Relaxed structures: Fm-3m LiF(100) on Fd-3m Si(111)

5 cells of LiF(100) on 3 of Si(111), with [001] along [10-1]; the film is strained by +0.6% and −3.2% in the plane and +1.2% along its normal. The learned potential PET-MAD placed the film on the substrate, for up to three pairs of terminations. DFT then relaxed up to 6 Å on each side of the interface, with the rest of the substrate held and the rest of the film rigid, and the same atoms of each slab alone.

The interface (45 F, 3 H, 45 Li and 48 Si atoms), relaxed in r2SCAN+rVV10:
141
Lattice="3.8403 0 0 -1.9202 9.9774 0 0 0 57.6" pbc="T T F"
H 0.012 0.006 7.2
H 1.932 3.332 7.2
H 0.012 6.657 7.2
Si 0.009 0.004 8.694
Si 1.929 3.33 8.694
Si 0.009 6.656 8.694
Si 1.928 1.111 9.45
Si 0.008 4.437 9.45
Si 1.928 7.763 9.45
Si 1.929 1.112 11.799
Si 0.009 4.438 11.799
Si 1.929 7.764 11.799
Si 0.01 2.22 12.578
Si 1.93 5.546 12.578
Si 0.01 8.872 12.578
Si 0 2.217 14.925
Si 1.92 5.543 14.925
Si 0 8.869 14.925
Si 0 0 15.709
Si 1.92 3.326 15.709
Si 0 6.652 15.709
Si 0 0 18.061
Si 1.92 3.326 18.061
Si 0 6.652 18.061
Si 1.92 1.109 18.845
Si 0 4.434 18.845
Si 1.92 7.76 18.845
Si 1.92 1.109 21.197
Si 0 4.434 21.197
Si 1.92 7.76 21.197
Si 0 2.217 21.98
Si 1.92 5.543 21.98
Si 0 8.869 21.98
Si 0 2.217 24.332
Si 1.92 5.543 24.332
Si 0 8.869 24.332
Si 0 0 25.116
Si 1.92 3.326 25.116
Si 0 6.652 25.116
Si 1.92 3.328 27.481
Si 0.001 6.678 27.45
Si -1.92 9.976 27.488
Si -0.001 4.472 28.223
Si 1.92 7.751 28.246
Si 1.921 1.114 28.261
Si 1.924 1.01 30.642
Si 0 4.364 30.595
Si 1.921 7.824 30.594
Si 0.003 2.138 31.253
Si 1.919 5.564 31.251
Si 0 8.821 31.484
F 1.917 5.526 33.048
Li -0.006 5.552 34.036
Li -0.004 1.535 34.109
Li 1.915 3.396 34.104
Li 1.915 7.777 34.055
Li -0.004 9.627 34.112
F -0.005 3.702 34.2
F 1.916 1.585 34.255
F -0.005 7.368 34.261
F 1.916 9.597 34.3
F -0.005 1.62 36.228
Li 1.915 1.568 36.193
Li -0.005 3.591 36.167
F 1.915 3.651 36.159
F -0.005 5.558 36.179
F 1.915 7.51 36.187
Li -0.005 7.557 36.159
F -0.005 9.546 36.231
Li 1.915 9.576 36.197
Li 1.915 5.586 36.393
Li -0.005 1.592 38.199
F 1.915 1.6 38.214
F -0.005 3.601 38.211
Li 1.915 3.562 38.217
Li -0.005 5.584 38.246
F 1.915 5.58 38.247
F -0.005 7.561 38.215
Li 1.915 7.605 38.214
Li -0.005 9.569 38.198
F 1.915 9.568 38.218
F -0.006 1.597 40.225
Li 1.915 1.597 40.225
Li -0.006 3.592 40.225
F 1.915 3.592 40.225
F -0.006 5.588 40.225
Li 1.915 5.588 40.225
Li -0.006 7.583 40.225
F 1.915 7.583 40.225
F -0.006 9.579 40.225
Li 1.914 9.579 40.225
Li -0.006 1.597 42.231
F 1.915 1.597 42.231
F -0.006 3.592 42.231
Li 1.915 3.592 42.231
Li -0.006 5.588 42.231
F 1.915 5.588 42.231
F -0.006 7.583 42.231
Li 1.915 7.583 42.231
Li -0.006 9.579 42.231
F 1.914 9.579 42.231
F -0.006 1.597 44.237
Li 1.915 1.597 44.237
Li -0.006 3.592 44.237
F 1.915 3.592 44.237
F -0.006 5.588 44.237
Li 1.915 5.588 44.237
Li -0.006 7.583 44.237
F 1.915 7.583 44.237
F -0.006 9.579 44.237
Li 1.914 9.579 44.237
Li -0.006 1.597 46.243
F 1.915 1.597 46.243
F -0.006 3.592 46.243
Li 1.915 3.592 46.243
Li -0.006 5.588 46.243
F 1.915 5.588 46.243
F -0.006 7.583 46.243
Li 1.915 7.583 46.243
Li -0.006 9.579 46.243
F 1.914 9.579 46.243
F -0.004 1.596 48.252
Li 1.917 1.598 48.26
Li -0.003 3.594 48.26
F 1.916 3.592 48.252
F -0.004 5.587 48.252
Li 1.917 5.589 48.26
Li -0.003 7.585 48.26
F 1.916 7.583 48.252
F -0.004 9.578 48.252
Li 1.917 9.58 48.26
Li -0.003 1.595 50.213
Li 1.917 3.59 50.213
Li -0.003 5.586 50.213
Li 1.918 7.581 50.213
Li -0.003 9.577 50.213
F 1.918 1.597 50.296
F -0.003 3.592 50.296
F 1.918 5.588 50.296
F -0.003 7.583 50.296
F 1.918 9.579 50.296

The strained slab of Fm-3m LiF(100) alone (45 F and 45 Li atoms), relaxed in r2SCAN+rVV10:
90
Lattice="3.8403 0 0 -1.9202 9.9774 0 0 0 30.24" pbc="T T F"
Li -0.029 1.731 7.128
F 1.891 1.733 7.069
F -0.029 3.729 7.07
Li 1.891 3.728 7.129
Li -0.029 5.723 7.129
F 1.89 5.724 7.069
F -0.029 7.719 7.069
Li 1.891 7.717 7.129
Li -0.029 9.714 7.128
F 1.891 9.714 7.069
F -0.03 1.733 9.099
Li 1.89 1.732 9.088
Li -0.03 3.728 9.085
F 1.89 3.729 9.099
F -0.03 5.724 9.099
Li 1.89 5.723 9.091
Li -0.03 7.718 9.086
F 1.89 7.719 9.099
F -0.03 9.715 9.099
Li 1.89 9.713 9.088
Li -0.031 1.734 11.106
F 1.89 1.734 11.106
F -0.03 3.729 11.107
Li 1.889 3.728 11.106
Li -0.031 5.724 11.107
F 1.89 5.725 11.106
F -0.031 7.72 11.107
Li 1.889 7.72 11.106
Li -0.031 9.714 11.106
F 1.89 9.716 11.106
F -0.031 1.735 13.115
Li 1.889 1.735 13.115
Li -0.031 3.73 13.115
F 1.889 3.73 13.115
F -0.031 5.726 13.115
Li 1.889 5.726 13.115
Li -0.031 7.721 13.115
F 1.889 7.721 13.115
F -0.031 9.717 13.115
Li 1.889 9.717 13.115
Li -0.031 1.735 15.122
F 1.889 1.735 15.122
F -0.031 3.73 15.122
Li 1.889 3.73 15.122
Li -0.031 5.726 15.122
F 1.889 5.726 15.122
F -0.031 7.721 15.122
Li 1.889 7.721 15.122
Li -0.031 9.717 15.122
F 1.889 9.717 15.122
F -0.031 1.735 17.128
Li 1.889 1.735 17.128
Li -0.031 3.73 17.128
F 1.889 3.73 17.128
F -0.031 5.726 17.128
Li 1.889 5.726 17.128
Li -0.031 7.721 17.128
F 1.889 7.721 17.128
F -0.031 9.717 17.128
Li 1.889 9.717 17.128
Li -0.031 1.735 19.134
F 1.889 1.735 19.134
F -0.031 3.73 19.134
Li 1.889 3.73 19.134
Li -0.031 5.726 19.134
F 1.889 5.726 19.134
F -0.031 7.721 19.134
Li 1.889 7.721 19.134
Li -0.031 9.717 19.134
F 1.889 9.717 19.134
F -0.029 1.734 21.143
F 1.891 3.73 21.143
F -0.029 5.725 21.143
F 1.891 7.721 21.143
F -0.029 9.716 21.143
Li 1.892 1.736 21.151
Li -0.029 3.732 21.151
Li 1.892 5.727 21.151
Li -0.029 7.723 21.151
Li 1.892 9.718 21.151
Li -0.028 1.733 23.104
Li 1.892 3.728 23.104
Li -0.028 5.724 23.104
Li 1.892 7.719 23.104
Li -0.028 9.715 23.104
F 1.892 1.735 23.186
F -0.028 3.73 23.186
F 1.892 5.726 23.186
F -0.028 7.721 23.186
F 1.892 9.717 23.186
